Relaxed structures: Hg0.6875Cd0.3125Te/Cd0.625Mg0.375Te on CdTe(001)

Each layer is strained to the substrate's lattice, and an alloy is one quasirandom cell.

A superlattice of the two layers (Cd23Hg18Mg7Te48), relaxed in r2SCAN:
96
Lattice="9.232 0 0 0 9.232 0 0 0 38.9992" pbc="T T T"
Hg 0.001 0 0.82
Cd 4.615 0 0.829
Hg 0.002 4.616 0.822
Hg 4.616 4.616 0.827
Te 2.308 0 2.46
Te 6.924 0 2.457
Te 2.307 4.615 2.464
Te 6.926 4.615 2.461
Hg 2.307 2.307 4.099
Hg 6.925 2.307 4.097
Hg 2.307 6.924 4.096
Hg 6.924 6.925 4.094
Te -0.001 2.307 5.735
Te 4.617 2.308 5.737
Te -0.001 6.925 5.732
Te 4.616 6.92 5.735
Hg 0 0 7.368
Hg 0.001 4.616 7.367
Cd 4.618 4.614 7.367
Hg 4.617 9.23 7.37
Te 6.925 0 9.013
Te 2.313 4.62 9.004
Te 6.919 4.617 9.007
Te 2.308 9.227 9.008
Hg 2.31 2.307 10.639
Cd 6.925 2.311 10.635
Cd 2.309 6.921 10.641
Cd 6.923 6.922 10.638
Te 4.623 2.303 12.275
Te 9.229 2.307 12.27
Te 0 6.926 12.266
Te 4.616 6.93 12.27
Hg 9.231 0 13.914
Hg 0 4.617 13.906
Hg 4.617 4.616 13.909
Cd 4.615 9.23 13.91
Te 2.312 0 15.546
Te 6.917 0.001 15.548
Te 2.308 4.617 15.541
Te 6.926 4.617 15.545
Hg 2.312 2.31 17.181
Hg 6.919 2.31 17.184
Hg 2.312 6.923 17.18
Hg 6.92 6.923 17.184
Te 0.001 2.308 18.819
Te 4.614 2.334 18.838
Te 0.001 6.925 18.819
Te 4.614 6.899 18.838
Cd 0.003 0 20.446
Cd 4.616 0.001 20.43
Cd 0.002 4.616 20.449
Mg 4.613 4.617 20.432
Te 2.341 4.616 22.042
Te 6.889 4.616 22.032
Te 2.313 0 22.076
Te 6.921 0 22.068
Cd 2.316 2.316 23.695
Cd 6.913 2.318 23.684
Cd 2.316 6.915 23.695
Cd 6.913 6.914 23.684
Te 4.62 2.311 25.344
Te 9.225 2.34 25.312
Te 4.62 6.921 25.344
Te 9.226 6.892 25.312
Mg 4.629 0 26.894
Cd 9.209 0 26.906
Mg 4.633 4.616 26.906
Mg 9.216 4.616 26.914
Te 2.31 4.616 28.443
Te 2.337 0 28.475
Te 6.885 0 28.533
Te 6.923 4.616 28.502
Cd 2.32 2.317 30.097
Mg 6.917 2.317 30.085
Cd 2.32 6.915 30.097
Mg 6.917 6.915 30.085
Te 4.65 2.345 31.707
Te 9.204 2.311 31.675
Te 4.65 6.888 31.707
Te 9.204 6.921 31.675
Cd 4.621 0 33.295
Cd 9.23 0 33.303
Mg 4.614 4.616 33.318
Cd 9.226 4.616 33.318
Te 2.311 0 34.925
Te 6.924 0 34.94
Te 2.332 4.616 34.909
Te 6.893 4.616 34.92
Cd 2.311 2.313 36.551
Cd 6.92 2.314 36.56
Cd 2.311 6.919 36.551
Cd 6.92 6.918 36.56
Te 0.002 2.309 38.177
Te 4.613 2.302 38.19
Te 0.002 6.922 38.177
Te 4.613 6.93 38.19
